Relaxed structures from a DFT study of Cd on Al's site in AlN (P63mc)

They can include metastable forms, forms that only their symmetry keeps from distorting, and reference structures, such as a clean host or a free molecule. Many lattices were held, and may come from another functional. Learned potentials proposed many of the starting structures, and made any amorphous part.

A supercell with the defect (79 Al, 1 Cd and 80 N atoms, charge -1), relaxed in r2SCAN:
160
Lattice="-12.4285 0 0 6.2142 -5.3817 9.9579 -1.5536 13.4542 0" pbc="T T T"
Al -12.433 1.831 0
Al -9.317 1.829 -0.001
Al -7.753 4.494 0
Al -1.565 4.498 0
Al -12.429 7.179 -0.001
Al -9.313 7.158 0.003
Al -3.12 7.162 0
Cd -12.427 12.56 0.035
Al -6.214 12.561 0.006
N -7.767 -0.901 1.907
N -4.66 -0.894 1.906
N -1.554 -0.9 1.907
N -9.322 1.798 1.908
N -6.216 1.789 1.898
N -3.105 1.792 1.9
N 0.001 1.8 1.91
N -10.876 4.485 1.9
N -7.762 4.486 1.901
N -4.661 4.48 1.897
N -1.557 4.487 1.901
N -9.319 7.168 1.903
N -6.212 7.175 1.897
N -3.111 7.169 1.901
N 0 7.178 1.9
N -10.872 9.864 1.903
N -7.767 9.866 1.899
N -4.661 9.868 1.9
N -1.556 9.864 1.904
N -10.875 -0.897 2.223
Al -10.875 0.914 2.545
Al -7.774 0.892 2.49
Al -4.66 0.897 2.49
Al -1.547 0.893 2.491
Al -9.321 3.59 2.488
Al -6.214 3.581 2.484
Al -3.105 3.585 2.487
Al -0.002 3.591 2.492
Al -10.877 6.278 2.487
Al -7.763 6.278 2.49
Al -4.663 6.275 2.489
Al -1.554 6.28 2.487
Al -9.322 8.967 2.484
Al -6.213 8.97 2.487
Al -3.107 8.968 2.484
Al 0 8.976 2.49
Al -10.861 11.65 2.544
Al -7.767 11.662 2.49
Al -4.661 11.663 2.491
Al -1.568 11.65 2.544
N -9.291 -1.813 4.441
N -6.21 -1.79 4.388
N -3.111 -1.79 4.388
N -0.031 -1.813 4.442
N -7.769 0.897 4.395
N -4.66 0.898 4.391
N -1.552 0.898 4.396
N 1.553 0.934 4.443
N -9.321 3.593 4.386
N -6.213 3.581 4.377
N -3.104 3.585 4.384
N -0.003 3.596 4.394
N -7.764 6.278 4.387
N -4.662 6.275 4.386
N -1.552 6.278 4.383
N 1.551 6.277 4.384
N -9.321 8.966 4.379
N -6.214 8.97 4.385
N -3.108 8.966 4.378
N 0 8.97 4.394
Al 1.553 -0.898 4.939
Al -7.758 -0.897 4.996
Al -4.66 -0.898 4.982
Al -1.563 -0.897 4.996
Al -9.316 1.804 4.995
Al -6.215 1.792 4.981
Al -3.106 1.793 4.981
Al -0.006 1.805 4.997
Al -7.764 4.48 4.969
Al -4.662 4.476 4.969
Al -1.556 4.489 4.981
Al 1.555 4.487 4.982
Al -9.323 7.176 4.969
Al -6.213 7.176 4.987
Al -3.106 7.176 4.969
Al 0 7.175 4.979
Al -7.773 9.868 4.97
Al -4.655 9.869 4.97
Al -1.56 9.855 4.996
Al 1.559 9.855 4.996
N -6.23 -3.579 6.854
N -3.091 -3.578 6.854
N 0.001 -3.597 6.891
N 3.106 -3.596 6.892
N -7.764 -0.891 6.89
N -4.66 -0.9 6.883
N -1.556 -0.891 6.89
N 1.553 -0.898 6.866
N -6.212 1.79 6.88
N -3.107 1.789 6.878
N -0.006 1.801 6.892
N 3.111 1.795 6.889
N -7.766 4.465 6.853
N -4.66 4.464 6.852
N -1.557 4.486 6.881
N 1.555 4.486 6.881
N -9.334 7.183 6.852
N -6.214 7.176 6.886
N -3.094 7.182 6.852
N 0 7.174 6.874
Al -6.216 -1.796 7.477
Al -3.105 -1.795 7.477
Al 0.003 -1.795 7.459
Al 3.104 -1.793 7.459
Al -7.766 0.9 7.476
Al -4.66 0.895 7.471
Al -1.554 0.898 7.477
Al 1.553 0.892 7.459
Al -6.214 3.589 7.465
Al -3.11 3.584 7.473
Al 0 3.594 7.475
Al 3.11 3.588 7.477
Al -7.791 6.263 7.453
Al -4.637 6.262 7.452
Al -1.555 6.283 7.473
Al 1.555 6.283 7.473
Al -6.214 9 7.453
Al -3.112 8.964 7.469
Al 0 8.963 7.475
Al 3.113 8.965 7.47
N -4.661 -4.225 9.281
N -4.443 6.148 9.279
N 4.443 6.15 9.279
N -1.556 -4.486 9.371
N 1.554 -4.482 9.374
N 4.663 -4.483 9.372
N -6.237 -1.754 9.372
N -3.085 -1.754 9.374
N 0.003 -1.798 9.366
N 3.105 -1.792 9.366
N -4.661 0.898 9.371
N -1.542 0.897 9.373
N 1.548 0.884 9.364
N 4.656 0.905 9.374
N -3.084 3.547 9.37
N -6.214 3.585 9.367
N 0.002 3.588 9.371
N 3.083 3.551 9.373
N -1.52 6.28 9.37
N 1.521 6.282 9.37
Al -0.003 -3.591 9.954
Al 3.111 -3.587 9.955
Al -4.662 -0.897 9.955
Al 1.551 -0.904 9.953
Al 0.005 1.797 9.954
Al -4.634 4.461 9.953
Al -1.554 4.485 9.953
Al 1.554 4.489 9.954
Al 4.634 4.463 9.954
Al -3.082 7.161 9.956
Al 3.082 7.163 9.956
